Relaxed structures: In0.375Ga0.625As/In0.3125Al0.6875As0.875P0.125 on In0.3125Al0.6875As0.875P0.125(001)

Each layer is strained to the substrate's lattice, and an alloy is one quasirandom cell.

Bulk In0.3125Al0.6875As0.875P0.125, strained in its (001) plane (11 Al, 14 As, 5 In and 2 P atoms), relaxed in r2SCAN+rVV10:
32
Lattice="8.1628 0 0 0 8.1628 0 0 0 11.523" pbc="T T T"
In 8.144 0.014 0.647
Al 4.107 4.073 0.636
Al 8.14 4.068 0.636
Al 4.103 0.007 0.655
As 2.027 4.092 1.969
As 6.139 3.99 2.06
As 2.134 8.151 2.086
As 6.03 0.088 2.174
In 2.028 2.071 3.615
Al 6.13 2.073 3.603
In 6.166 6.088 3.634
In 1.985 6.091 3.651
As 8.057 2.034 5.148
As 4.184 2.147 5.073
As 4.082 6.027 5.162
P 8.148 6.13 5.236
Al 8.143 4.11 6.521
In 4.132 0.024 6.594
Al 4.098 4.066 6.56
Al 8.105 8.134 6.562
As 2.043 4.073 7.914
As 6.119 4.086 7.943
As 1.935 0.002 8.019
P 6.229 8.158 8.041
Al 6.132 2.023 9.315
Al 2.04 2.065 9.348
Al 6.126 6.139 9.325
Al 2.047 6.093 9.359
As 4.095 2.031 10.739
As 8.157 2.143 10.679
As 8.147 6.022 10.701
As 4.107 6.13 10.761

A superlattice of the two layers (15 Al, 45 As, 15 Ga, 18 In and 3 P atoms), relaxed in r2SCAN:
96
Lattice="8.1628 0 0 0 8.1628 0 0 0 34.8607" pbc="T T T"
Ga 8.146 4.147 0.681
In 8.151 8.112 0.724
Ga 4.1 4.101 0.767
Ga 4.101 8.135 0.75
As 2.024 4.158 2.086
As 6.141 4.179 2.124
As 2.144 8.081 2.199
As 6.024 8.064 2.234
In 2.069 2.076 3.649
Ga 2.075 6.08 3.615
In 6.096 2.076 3.655
Ga 6.091 6.082 3.656
As 0.011 6.117 4.978
As 4.073 6.012 5.094
As 0.003 2.032 5.178
As 4.081 2.146 5.275
In 0.004 4.128 6.671
Ga 4.079 4.121 6.674
In 0.005 8.104 6.676
In 4.08 8.119 6.669
As 2.145 4.103 8.168
As 6.019 4.104 8.164
As 2.043 8.158 8.281
As 6.122 8.157 8.276
Ga 2.075 2.082 9.598
Ga 6.09 2.081 9.597
Ga 2.075 6.097 9.591
Ga 6.09 6.097 9.591
As 0.003 2.157 10.947
As 0.002 6.02 10.898
As 4.08 2.038 11.05
As 4.081 6.129 10.997
Ga 0.004 4.122 12.414
Ga 4.079 4.119 12.389
In 0.005 8.141 12.399
Ga 4.08 8.127 12.427
As 2.063 4.176 13.789
As 6.102 4.17 13.772
As 2.135 8.063 13.898
As 6.03 8.072 13.883
In 2.097 2.071 15.322
In 6.066 2.074 15.315
Ga 2.085 6.084 15.337
Ga 6.081 6.084 15.3
As 8.144 6.026 16.655
As 8.16 2.132 16.811
As 4.106 6.097 16.806
As 4.083 2.046 16.988
Al 8.144 4.108 18.19
In 8.136 8.127 18.215
Al 4.097 4.111 18.287
Al 4.106 8.122 18.263
As 6.16 4.019 19.646
As 2.001 4.128 19.567
As 2.122 8.122 19.665
As 6.038 0.066 19.763
In 2.015 2.068 21.166
Al 6.138 2.076 21.163
In 6.172 6.088 21.24
In 1.974 6.098 21.265
As 4.179 2.152 22.621
As 8.056 2.032 22.712
As 4.082 6.027 22.751
P 8.144 6.131 22.838
Al 4.096 4.058 24.127
Al 8.141 4.104 24.093
Al 8.102 8.14 24.134
In 4.128 0.037 24.156
As 2.04 4.07 25.477
As 6.118 4.081 25.504
As 1.93 0.003 25.579
P 6.228 8.159 25.599
Al 6.135 2.019 26.865
Al 2.032 2.062 26.901
Al 2.039 6.093 26.914
Al 6.128 6.14 26.876
As 8.152 2.145 28.232
As 4.094 2.022 28.263
As 8.142 6.018 28.266
As 4.105 6.137 28.296
Al 4.101 0.014 29.709
In 8.143 0.021 29.723
Al 4.108 4.064 29.655
Al 8.132 4.059 29.722
As 2.059 4.068 30.999
As 2.144 0.001 31.144
As 6.095 3.973 31.112
As 6.018 0.102 31.235
In 2.083 2.083 32.684
Al 6.083 2.077 32.682
In 2.04 6.069 32.657
In 6.124 6.082 32.654
As 8.066 2.135 34.125
P 0 6.031 34.135
As 4.084 6.106 34.248
As 4.181 2.054 34.25
